Relaxed point defects in CsNbO3 (P4mm)

Each is one defect in a periodic cell, named by the atoms that it adds and removes. Nearby atoms may have rearranged, and its site needn't be the most stable one. Unless it was free, the lattice is the bulk crystal's, which may come from another functional.

One O vacancy (Cs10Nb10O29, charge +2), loosely relaxed in r2SCAN:
49
Lattice="3.8325 7.665 -6.1491 3.8325 7.665 6.1491 7.665 -3.8325 -6.1491" pbc="T T T"
O 9.6 3.777 -10.083
O 11.711 5.438 -9.851
Nb 9.636 1.921 -9.36
Nb 9.623 5.613 -9.393
O 9.714 1.97 -7.575
O 9.668 5.635 -7.605
Cs 7.701 0.026 -6.299
Cs 7.637 3.801 -6.299
Cs 7.647 7.59 -6.311
Cs 11.563 7.7 -6.142
O 5.912 -0.19 -3.858
O 9.427 4.022 -3.86
O 9.57 7.72 -3.936
O 7.668 1.919 -3.812
O 9.412 11.451 -3.75
O 9.578 0.154 -3.653
O 3.899 1.797 -3.748
O 5.756 3.679 -3.65
O 4.026 6 -3.738
O 7.457 6.058 -3.704
O 7.481 9.334 -3.747
O 11.504 5.833 -3.612
O 11.501 9.581 -3.516
Nb 5.785 1.689 -3.219
Nb 9.551 2.142 -3.22
Nb 9.542 5.885 -3.246
Nb 9.532 9.573 -3.208
Nb 5.745 5.454 -3.095
Nb 5.762 9.876 -3.102
O 9.503 5.858 -1.458
O 5.791 1.695 -1.429
O 1.988 1.934 -1.42
O 9.547 2.138 -1.43
O 9.456 9.524 -1.424
O 9.517 13.391 -1.42
O 5.716 5.601 -1.294
O 5.789 9.721 -1.301
Cs 11.523 3.911 -0.159
Cs 3.801 3.77 -0.018
Cs 7.608 3.798 0.009
Cs 7.615 7.632 -0.045
Cs 3.889 7.695 -0.041
Cs 7.694 11.556 -0.017
O 3.773 5.869 2.399
O 5.753 7.664 2.449
O 5.927 11.542 2.402
O 7.664 5.666 2.538
Nb 5.715 5.746 2.944
Nb 5.786 9.581 2.944

One interstitial O atom (Cs10Nb10O31, charge -2), loosely relaxed in r2SCAN:
51
Lattice="3.8325 7.665 -6.1491 3.8325 7.665 6.1491 7.665 -3.8325 -6.1491" pbc="T T T"
O 9.535 3.811 -9.813
Nb 9.567 1.847 -9.431
O 11.377 5.747 -9.43
Nb 9.476 5.735 -9.273
O 9.495 1.734 -7.629
O 9.293 5.76 -7.471
Cs 11.477 3.797 -6.445
Cs 11.456 7.671 -6.436
Cs 7.658 3.819 -6.155
Cs 7.691 -0.109 -6.065
Cs 3.912 7.685 -6.074
Cs 7.619 7.746 -6.06
O 3.842 1.905 -4.034
O 11.476 5.754 -4.036
O 5.722 3.8 -3.909
O 9.609 3.842 -3.918
O 11.515 9.551 -3.905
O 5.72 -0.011 -3.722
O 7.646 1.953 -3.661
O 3.834 5.722 -3.712
O 7.675 5.692 -3.658
O 9.604 7.654 -3.702
O 9.627 11.504 -3.649
O 9.585 0.109 -3.351
Nb 5.68 1.913 -3.284
Nb 9.629 5.724 -3.281
O 5.761 7.538 -3.275
O 7.78 9.583 -3.346
Nb 5.743 9.572 -3.231
Nb 9.569 2.001 -3.128
Nb 5.741 5.638 -3.113
Nb 9.67 9.57 -3.12
O 1.906 1.901 -1.745
O 5.566 1.981 -1.482
O 9.743 5.645 -1.479
O 9.661 13.576 -1.474
O 9.592 2.16 -1.325
O 5.712 5.449 -1.313
O 9.832 9.542 -1.317
O 5.76 9.59 -1.277
Cs 7.687 7.633 -0.286
Cs 7.68 11.523 -0.28
Cs 7.66 3.813 -0.003
Cs 3.724 3.778 0.097
O 1.889 1.88 1.028
O 5.738 7.643 2.115
O 5.757 11.509 2.119
O 7.637 5.771 2.234
O 3.832 5.77 2.44
Nb 5.738 9.568 2.629
Nb 5.753 5.795 2.873

One interstitial Cs atom (Cs11Nb10O30, charge +1), loosely relaxed in r2SCAN:
51
Lattice="3.8325 7.665 -6.1491 3.8325 7.665 6.1491 7.665 -3.8325 -6.1491" pbc="T T T"
O 9.742 3.943 -9.721
Nb 9.646 1.981 -9.231
Nb 9.577 5.818 -9.08
O 11.556 5.861 -8.788
O 9.624 1.928 -7.437
O 9.218 5.876 -7.321
Cs 7.59 0.07 -6.555
Cs 7.584 3.861 -6.231
Cs 11.504 7.694 -6.165
Cs 7.633 7.785 -6.249
Cs 4.397 8.371 -4.993
O 7.601 1.893 -4.125
O 9.625 11.438 -4.063
O 9.417 -0.214 -3.95
O 9.493 3.908 -3.864
O 7.537 5.953 -3.867
O 9.59 7.776 -3.905
O 5.865 -0.1 -3.77
O 3.919 1.876 -3.84
O 11.517 5.836 -3.796
O 11.614 9.644 -3.579
O 7.628 9.674 -3.564
Nb 9.474 1.667 -3.544
O 5.821 3.846 -3.504
O 4.006 5.928 -3.541
Nb 9.478 5.795 -3.409
Nb 5.79 1.873 -3.266
Nb 9.575 9.623 -3.254
Nb 5.831 5.707 -2.896
O 5.875 7.79 -2.696
Nb 5.898 9.702 -2.607
O 9.409 1.623 -1.753
Cs 11.333 3.63 -1.737
O 9.66 13.305 -1.705
O 1.909 1.876 -1.569
O 9.477 5.799 -1.613
O 5.845 1.804 -1.472
O 9.566 9.677 -1.457
O 5.915 5.48 -1.107
O 6.178 10.007 -0.863
Cs 3.828 3.725 -0.132
Cs 3.878 7.72 -0.139
Cs 7.895 3.717 -0.037
Cs 7.738 7.645 -0.048
Cs 7.895 11.841 0.165
O 3.749 5.677 2.197
O 7.737 5.725 2.318
O 5.725 7.659 2.272
O 5.926 11.591 2.449
Nb 5.844 5.674 2.652
Nb 5.784 9.622 2.784

One interstitial Nb atom (Cs10Nb11O30, charge +5), loosely relaxed in r2SCAN:
51
Lattice="3.8325 7.665 -6.1491 3.8325 7.665 6.1491 7.665 -3.8325 -6.1491" pbc="T T T"
O 9.815 3.888 -10.161
O 11.591 5.547 -10.166
Nb 9.553 1.802 -9.532
Nb 9.493 5.8 -9.503
O 10.128 2.464 -7.899
O 10.22 5.26 -7.883
Cs 7.85 3.787 -6.26
Cs 7.805 7.535 -6.264
Cs 7.799 0.115 -6.243
Cs 11.483 7.507 -6.22
O 3.821 5.957 -4.035
O 5.586 7.616 -4.038
O 5.861 -0.033 -3.778
O 3.869 1.827 -3.758
O 7.666 1.992 -3.784
O 5.674 3.836 -3.804
O 9.69 7.7 -3.774
O 7.676 9.509 -3.849
O 9.529 11.496 -3.754
O 11.543 9.696 -3.705
O 7.74 5.85 -3.566
O 9.486 0.04 -3.43
O 9.571 3.954 -3.361
Nb 5.903 5.67 -3.434
O 11.639 5.783 -3.361
Nb 5.851 9.705 -3.401
Nb 5.772 1.906 -3.221
Nb 9.589 9.591 -3.212
Nb 9.724 5.901 -2.975
Nb 9.441 2.055 -2.938
Nb 3.891 7.663 -2.888
O 5.266 6.209 -1.779
O 5.334 9.006 -1.761
O 5.787 1.92 -1.439
O 9.54 9.577 -1.431
O 2.203 1.917 -1.168
O 9.293 1.953 -1.162
O 9.583 6.032 -1.202
O 9.548 13.129 -1.121
Cs 11.497 3.855 -0.438
Cs 3.899 3.99 -0.087
Cs 7.561 3.973 -0.059
Cs 7.53 7.695 -0.055
Cs 7.52 11.371 -0.08
Cs 3.872 7.644 0.612
O 5.889 11.463 2.687
O 7.664 5.617 2.839
O 3.721 5.711 2.831
O 5.808 7.533 2.829
Nb 5.911 9.45 3.207
Nb 5.621 5.601 3.25

One interstitial Nb atom (Cs10Nb11O30, charge +4, atomic moments summing to 0.9 μB), loosely relaxed in r2SCAN:
51
Lattice="3.8325 7.665 -6.1491 3.8325 7.665 6.1491 7.665 -3.8325 -6.1491" pbc="T T T"
O 9.765 3.893 -10.129
O 11.593 5.593 -10.133
Nb 9.556 1.821 -9.536
Nb 9.514 5.806 -9.523
O 10.045 2.412 -7.861
O 10.153 5.328 -7.857
O 5.746 5.489 -7.281
Cs 7.809 7.558 -6.254
Cs 7.79 0.113 -6.242
Cs 7.843 3.786 -6.241
Cs 11.472 7.52 -6.214
O 3.807 5.908 -4.003
O 5.631 7.613 -4
O 5.684 3.825 -3.853
O 7.691 9.525 -3.854
O 5.852 -0.012 -3.835
O 3.853 1.835 -3.754
O 7.683 1.988 -3.777
O 9.67 7.683 -3.759
O 11.53 9.666 -3.775
O 9.546 11.503 -3.739
O 7.738 5.805 -3.596
O 9.521 0.04 -3.461
O 9.585 3.931 -3.364
Nb 5.878 5.678 -3.436
O 11.617 5.78 -3.365
Nb 5.843 9.68 -3.395
Nb 5.772 1.911 -3.252
Nb 9.598 9.587 -3.226
Nb 9.7 5.876 -2.978
Nb 9.465 2.026 -2.945
Nb 3.881 7.661 -2.789
O 5.305 6.145 -1.745
O 5.387 9.063 -1.717
O 5.785 1.92 -1.465
O 9.57 9.576 -1.439
O 2.191 1.929 -1.168
O 9.32 1.93 -1.164
O 9.565 6.004 -1.198
Cs 7.56 3.95 -0.064
Cs 3.907 3.977 -0.077
Cs 7.539 7.703 -0.051
Cs 7.547 11.37 -0.087
Cs 3.868 7.648 0.601
O 5.854 11.459 2.66
O 3.747 5.716 2.815
O 7.658 5.674 2.751
O 5.79 7.557 2.818
Nb 5.652 5.623 3.234
Nb 5.893 9.476 3.201
Cs 3.84 7.68 5.794

O in place of one Cs atom (Cs9Nb10O31, charge -1), loosely relaxed in r2SCAN:
50
Lattice="3.8325 7.665 -6.1491 3.8325 7.665 6.1491 7.665 -3.8325 -6.1491" pbc="T T T"
O 9.583 3.84 -9.668
O 11.507 5.797 -9.632
Nb 9.574 1.902 -9.259
Nb 9.559 5.777 -9.289
O 9.481 1.813 -7.459
O 9.407 5.842 -7.492
O 13.125 9.202 -7.48
Cs 7.619 3.824 -6.19
Cs 7.67 -0.207 -6.146
Cs 11.351 7.598 -6.115
Cs 7.398 7.7 -6.139
O 9.584 3.856 -3.903
O 7.662 5.771 -3.787
O 11.501 5.773 -3.783
O 9.559 7.696 -3.754
O 9.609 11.512 -3.831
O 5.774 0.024 -3.738
O 3.87 1.949 -3.743
O 7.72 1.96 -3.714
O 5.778 3.86 -3.667
O 7.668 9.629 -3.73
O 11.508 9.587 -3.726
O 3.861 5.762 -3.457
O 5.783 7.715 -3.435
Nb 5.793 1.934 -3.178
Nb 9.671 1.995 -3.25
Nb 9.585 5.767 -3.247
Nb 9.586 9.616 -3.211
Nb 5.795 5.771 -3.073
Nb 5.779 9.67 -3.088
O 1.932 1.942 -1.464
O 9.554 5.776 -1.461
O 9.635 13.42 -1.531
O 5.774 1.906 -1.378
O 10.334 2.629 -1.45
O 9.593 9.634 -1.41
O 5.905 5.686 -1.271
O 5.864 9.775 -1.29
Cs 3.848 7.691 -0.176
Cs 3.861 3.809 -0.086
Cs 7.725 7.752 -0.062
Cs 7.919 3.797 -0.018
Cs 7.74 11.768 0.032
O 3.854 5.768 2.205
O 7.694 5.779 2.289
O 5.766 7.698 2.284
O 1.957 3.893 2.387
O 5.766 11.525 2.36
Nb 5.779 5.779 2.836
Nb 5.768 9.597 2.896

O in place of one Cs atom (Cs9Nb10O31, charge -3), loosely relaxed in r2SCAN:
50
Lattice="3.8325 7.665 -6.1491 3.8325 7.665 6.1491 7.665 -3.8325 -6.1491" pbc="T T T"
O 11.459 5.76 -9.541
Nb 9.583 1.913 -9.369
Nb 9.525 5.845 -9.13
O 9.427 3.974 -8.957
O 9.445 1.752 -7.424
O 9.419 6.243 -7.355
Cs 11.475 3.833 -6.514
Cs 7.637 3.844 -6.409
Cs 7.629 -0.226 -6.298
Cs 11.603 7.826 -6.189
Cs 7.295 7.714 -6.125
O 14.009 10.127 -4.895
O 9.549 -0.059 -3.978
O 7.665 1.915 -4.037
O 9.597 3.842 -4.022
O 11.498 5.763 -3.995
O 5.768 0.036 -3.851
O 7.683 5.771 -3.929
O 9.574 7.712 -3.896
O 9.583 11.494 -3.931
O 3.849 1.934 -3.782
O 5.818 3.86 -3.765
O 7.624 9.587 -3.822
O 11.459 9.601 -3.678
Nb 9.587 1.908 -3.524
Nb 9.572 5.753 -3.426
O 5.753 7.662 -3.397
Nb 5.788 1.926 -3.308
Nb 9.554 9.605 -3.284
Nb 5.758 9.637 -3.14
Nb 5.842 5.714 -2.988
O 3.98 5.588 -2.814
O 9.584 1.883 -1.747
O 9.58 5.745 -1.634
O 9.523 13.466 -1.65
O 1.818 1.787 -1.548
O 5.865 1.907 -1.505
O 9.509 9.628 -1.478
O 5.926 9.832 -1.351
O 6.224 5.628 -1.214
Cs 3.868 3.788 -0.284
Cs 7.768 7.759 -0.086
Cs 8.102 3.794 0.004
Cs 7.711 11.884 0.024
O 3.84 5.723 2.066
O 5.739 7.663 2.106
O 7.689 5.794 2.322
O 5.742 11.452 2.437
Nb 5.744 5.764 2.709
Nb 5.718 9.546 2.808

O in place of one Nb atom (Cs10Nb9O31, charge -1), loosely relaxed in r2SCAN:
50
Lattice="3.8325 7.665 -6.1491 3.8325 7.665 6.1491 7.665 -3.8325 -6.1491" pbc="T T T"
O 9.766 3.948 -9.853
O 11.748 5.871 -9.765
Nb 9.582 1.899 -9.411
Nb 9.511 5.782 -9.266
O 9.525 1.924 -7.605
O 9.526 5.779 -7.463
O 5.848 5.82 -7.416
Cs 7.712 -0.028 -6.267
Cs 7.634 3.834 -6.165
Cs 11.415 3.748 -6.144
Cs 11.401 7.677 -6.14
Cs 7.665 7.717 -6
O 9.528 0.373 -4.091
O 5.667 7.364 -4.039
O 11.59 9.681 -3.963
O 3.825 1.833 -3.935
O 5.628 3.811 -3.898
O 9.605 3.85 -3.87
O 3.731 5.633 -3.864
O 8.017 9.617 -3.914
O 5.933 -0.043 -3.781
O 11.553 5.612 -3.757
O 7.567 2.09 -3.743
O 13.356 7.608 -3.688
O 9.786 7.597 -3.557
O 9.755 11.61 -3.605
O 7.702 5.666 -3.517
Nb 5.702 1.937 -3.277
Nb 9.502 1.963 -3.198
Nb 5.699 5.725 -3.241
Nb 9.66 9.598 -3.179
Nb 9.612 5.702 -3.141
O 5.279 9.557 -3.042
O 5.263 9.521 -1.742
O 5.654 1.962 -1.471
O 1.988 1.813 -1.44
O 9.4 1.786 -1.363
O 5.61 5.845 -1.412
O 9.655 5.627 -1.329
O 9.556 9.605 -1.343
Cs 7.643 7.653 -0.234
Cs 7.579 11.461 -0.212
Cs 7.604 3.881 -0.095
Cs 3.803 3.821 0.045
O 5.826 7.61 2.288
O 7.732 5.83 2.48
O 3.861 5.843 2.757
Nb 5.77 9.514 2.908
Nb 5.737 5.782 3.075
Cs 3.835 7.597 6.073

Cs in place of one O atom (Cs11Nb10O29, charge +1), loosely relaxed in r2SCAN:
50
Lattice="3.8325 7.665 -6.1491 3.8325 7.665 6.1491 7.665 -3.8325 -6.1491" pbc="T T T"
O 11.452 5.74 -10.277
O 9.614 3.763 -9.999
Nb 9.555 1.946 -9.273
Nb 9.727 5.669 -9.316
O 9.547 1.961 -7.473
O 10.08 5.56 -7.54
O 13.215 9.071 -7.53
Cs 7.614 0.102 -6.478
Cs 7.724 7.552 -6.535
Cs 7.67 3.822 -6.193
Cs 11.281 3.513 -5.827
Cs 11.16 7.894 -5.801
O 5.744 7.573 -4.182
O 7.752 9.55 -4.183
Nb 5.774 9.552 -4.221
O 7.614 1.879 -3.857
O 9.546 11.554 -3.857
O 3.875 1.964 -3.792
O 11.451 5.702 -3.8
O 7.738 5.779 -3.848
O 13.363 7.71 -3.797
O 5.763 -0.041 -3.456
O 5.828 3.917 -3.468
O 9.516 3.734 -3.432
O 3.869 5.751 -3.414
O 9.578 7.696 -3.385
O 11.403 9.656 -3.43
Nb 9.512 1.763 -3.156
Nb 5.825 5.877 -3.166
Nb 9.439 9.65 -3.154
Nb 5.788 1.934 -3.148
Nb 9.549 5.711 -3.121
O 1.907 1.917 -1.533
O 5.943 6.235 -1.392
O 9.068 9.782 -1.383
O 5.808 1.949 -1.349
O 9.531 5.704 -1.319
O 9.625 13.342 -1.34
Cs 5.697 9.627 -1.105
Cs 11.394 3.764 -0.36
Cs 3.937 3.888 -0.356
Cs 7.661 3.839 -0.042
Cs 7.952 7.456 0.301
Cs 7.885 11.807 0.324
O 1.936 3.869 2.039
O 5.794 7.62 2.357
O 3.798 5.738 2.723
O 7.758 5.677 2.691
Nb 5.745 9.578 2.846
Nb 5.777 5.706 3.009

Nb in place of one O atom (Cs10Nb11O29, charge +1), loosely relaxed in r2SCAN:
50
Lattice="3.8325 7.665 -6.1491 3.8325 7.665 6.1491 7.665 -3.8325 -6.1491" pbc="T T T"
O 11.491 5.66 -10.096
O 9.751 3.823 -9.815
Nb 9.618 1.837 -9.375
Nb 9.578 5.797 -9.366
O 9.646 1.832 -7.568
O 9.646 5.776 -7.559
Cs 7.763 7.673 -6.303
Cs 7.69 0.008 -6.202
Cs 7.727 3.807 -6.243
Cs 11.533 7.585 -6.208
Cs 11.382 3.823 -5.781
O 3.839 5.824 -3.975
O 5.679 3.794 -3.867
O 5.804 0.005 -3.764
O 3.85 1.848 -3.785
O 7.662 1.975 -3.828
O 7.723 5.962 -3.793
O 9.743 7.691 -3.793
O 7.726 9.416 -3.767
O 11.568 9.673 -3.762
O 9.522 11.479 -3.787
O 9.523 0.056 -3.731
O 9.512 3.9 -3.54
O 11.542 5.72 -3.535
Nb 5.864 5.698 -3.43
Nb 5.861 9.627 -3.412
Nb 5.774 1.92 -3.243
Nb 9.665 9.579 -3.223
Nb 9.515 1.94 -3.126
Nb 9.625 5.831 -3.123
Nb 4.188 7.662 -2.834
O 5.381 6.201 -1.651
O 5.372 9.084 -1.641
O 5.805 1.97 -1.439
O 9.622 9.573 -1.425
O 9.431 1.867 -1.329
O 2.074 1.974 -1.339
O 9.503 5.9 -1.329
O 9.636 13.308 -1.337
Cs 11.465 3.839 -0.389
Cs 3.924 3.91 -0.077
Cs 7.655 3.895 -0.058
Cs 7.559 7.685 -0.068
Cs 7.61 11.425 -0.132
O 7.679 5.666 2.443
O 5.799 11.449 2.369
O 5.773 7.618 2.537
O 3.796 5.768 2.604
Nb 5.751 5.699 3.017
Nb 5.835 9.564 3.016

Nb in place of one O atom (Cs10Nb11O29, charge +3), loosely relaxed in r2SCAN:
50
Lattice="3.8325 7.665 -6.1491 3.8325 7.665 6.1491 7.665 -3.8325 -6.1491" pbc="T T T"
O 11.658 5.471 -10.189
O 9.811 3.809 -9.911
Nb 9.627 1.84 -9.398
Nb 9.553 5.74 -9.379
O 9.7 1.852 -7.601
O 9.708 5.719 -7.585
Cs 7.731 7.619 -6.386
Cs 7.694 3.778 -6.326
Cs 7.697 0.032 -6.249
Cs 11.58 7.596 -6.228
Cs 11.366 3.825 -5.759
O 3.996 5.975 -4.054
O 7.657 5.951 -3.897
O 9.657 7.734 -3.927
O 7.633 9.464 -3.919
O 5.921 -0.094 -3.804
O 7.654 2.011 -3.848
O 9.493 11.487 -3.816
O 3.898 1.751 -3.731
O 11.574 9.663 -3.654
O 5.622 3.761 -3.56
O 9.499 3.972 -3.569
O 11.552 5.807 -3.526
O 9.391 0.06 -3.368
Nb 5.891 5.615 -3.356
Nb 9.625 9.593 -3.286
Nb 5.865 9.712 -3.33
Nb 5.81 1.799 -3.185
Nb 9.633 5.904 -3.183
Nb 9.483 2.057 -3.064
Nb 4.186 7.646 -2.848
O 5.402 6.184 -1.643
O 5.4 9.057 -1.635
O 9.494 9.545 -1.501
O 5.868 1.79 -1.393
O 9.453 5.991 -1.404
O 2.09 2 -1.345
O 9.409 2.043 -1.273
O 9.543 13.279 -1.327
Cs 11.47 3.92 -0.498
Cs 3.944 3.88 -0.149
Cs 7.63 11.455 -0.104
Cs 7.64 3.905 -0.021
Cs 7.582 7.677 -0.006
O 5.929 11.472 2.371
O 7.67 5.646 2.574
O 3.723 5.745 2.594
O 5.719 7.61 2.582
Nb 5.682 5.696 3.033
Nb 5.862 9.567 3.018

Nb in place of one O atom (Cs10Nb11O29, charge -1), relaxed in r2SCAN:
50
Lattice="3.8325 7.665 -6.1491 3.8325 7.665 6.1491 7.665 -3.8325 -6.1491" pbc="T T T"
O 9.544 3.817 -9.818
O 11.426 5.75 -9.848
Nb 9.547 1.886 -9.376
Nb 9.578 5.759 -9.309
O 9.523 1.826 -7.564
O 9.511 5.776 -7.495
Cs 11.423 3.757 -6.288
Cs 11.429 7.737 -6.302
Cs 7.663 3.826 -6.181
Cs 7.705 -0.048 -6.109
Cs 3.876 7.708 -6.114
Cs 7.624 7.707 -6.116
O 3.842 1.939 -3.872
O 11.491 5.726 -3.875
O 13.393 7.67 -3.879
O 5.732 3.846 -3.835
O 9.602 3.817 -3.834
O 11.485 9.564 -3.837
O 5.73 0.026 -3.71
O 9.581 0.071 -3.694
O 7.654 1.959 -3.67
O 3.806 5.728 -3.718
O 7.679 5.708 -3.672
O 5.754 7.59 -3.707
O 9.604 7.635 -3.725
O 7.739 9.589 -3.703
O 9.626 11.507 -3.67
Nb 5.725 1.948 -3.224
Nb 9.598 1.918 -3.161
Nb 5.732 5.74 -3.164
Nb 9.605 5.71 -3.227
Nb 9.587 9.557 -3.166
Nb 5.751 9.574 -3.104
O 1.916 1.915 -1.545
O 5.669 1.973 -1.412
O 9.663 5.689 -1.414
O 9.655 9.536 -1.352
O 9.64 13.488 -1.41
O 9.619 1.985 -1.347
O 5.715 5.673 -1.35
Nb 5.747 9.576 -0.69
Cs 7.733 7.593 -0.136
Cs 7.739 11.561 -0.15
Cs 3.788 3.785 0.038
Cs 7.664 3.831 -0.032
O 7.683 5.768 2.318
O 5.774 7.654 2.281
O 3.862 5.77 2.435
Nb 5.748 9.577 2.795
Nb 5.784 5.767 2.927

Nb in place of one O atom (Cs10Nb11O29, charge +2, atomic moments summing to 0.8 μB), loosely relaxed in r2SCAN:
50
Lattice="3.8325 7.665 -6.1491 3.8325 7.665 6.1491 7.665 -3.8325 -6.1491" pbc="T T T"
O 11.549 5.613 -10.129
O 9.78 3.816 -9.877
Nb 9.618 1.83 -9.394
Nb 9.571 5.779 -9.376
O 9.679 1.848 -7.594
O 9.684 5.745 -7.578
Cs 7.723 3.786 -6.28
Cs 7.75 7.651 -6.343
Cs 7.698 0.027 -6.218
Cs 11.53 7.604 -6.213
Cs 11.391 3.828 -5.764
O 3.89 5.852 -4.002
O 9.69 7.705 -3.851
O 5.846 -0.028 -3.775
O 3.861 1.814 -3.751
O 7.66 1.988 -3.82
O 5.667 3.779 -3.805
O 7.687 5.943 -3.839
O 7.679 9.441 -3.842
O 9.508 11.483 -3.784
O 11.566 9.663 -3.725
O 9.488 0.062 -3.619
O 9.511 3.929 -3.548
O 11.541 5.756 -3.52
Nb 5.87 5.651 -3.396
Nb 5.859 9.672 -3.372
Nb 9.644 9.583 -3.252
Nb 5.781 1.881 -3.222
Nb 9.503 1.992 -3.095
Nb 9.625 5.859 -3.143
Nb 4.17 7.651 -2.909
O 5.417 6.158 -1.66
O 5.412 9.096 -1.652
O 9.569 9.555 -1.459
O 5.818 1.929 -1.423
O 9.481 5.934 -1.354
O 9.422 1.93 -1.299
O 2.076 1.987 -1.323
O 9.607 13.294 -1.314
Cs 11.477 3.866 -0.421
Cs 3.908 3.899 -0.084
Cs 7.633 11.445 -0.109
Cs 7.651 3.885 -0.034
Cs 7.578 7.679 -0.025
O 5.838 11.453 2.37
O 7.678 5.659 2.498
O 3.775 5.764 2.616
O 5.754 7.615 2.575
Nb 5.725 5.699 3.041
Nb 5.839 9.561 3.033
